Relaxed crystal structures

Cu3Ge (Pmmn), relaxed in OFR2:
{"group": "Pmmn", "origin": 2, "cell": {"a": 5.212, "b": 4.147, "c": 4.51}, "sites": [["Ge", "2a", 0.25, 0.25, 0.3255], ["Cu", "2b", 0.25, 0.75, 0.6649], ["Cu", "4f", -0.0014, 0.25, 0.8364]]}

Cu3Ge (P63/mmc), relaxed in r2SCAN:
{"group": "P6_3/mmc", "cell": {"a": 4.089, "c": 7.33}, "sites": [["Ge", "2c", "1/3", "2/3", 0.25], ["Cu", "2b", 0, 0, 0.25], ["Cu", "4f", "1/3", "2/3", 0.5816]]}

Cu3Ge (Cmcm), relaxed in r2SCAN:
{"group": "Cmcm", "cell": {"a": 5.232, "b": 18.124, "c": 4.176}, "sites": [["Ge", "4c", 0, 0.0835, 0.25], ["Ge", "4c", 0, 0.3316, 0.25], ["Cu", "4c", 0, 0.5819, 0.25], ["Cu", "4c", 0, 0.8336, 0.25], ["Cu", "8g", 0.2513, 0.209, 0.25], ["Cu", "8g", 0.2463, 0.4587, 0.25]]}
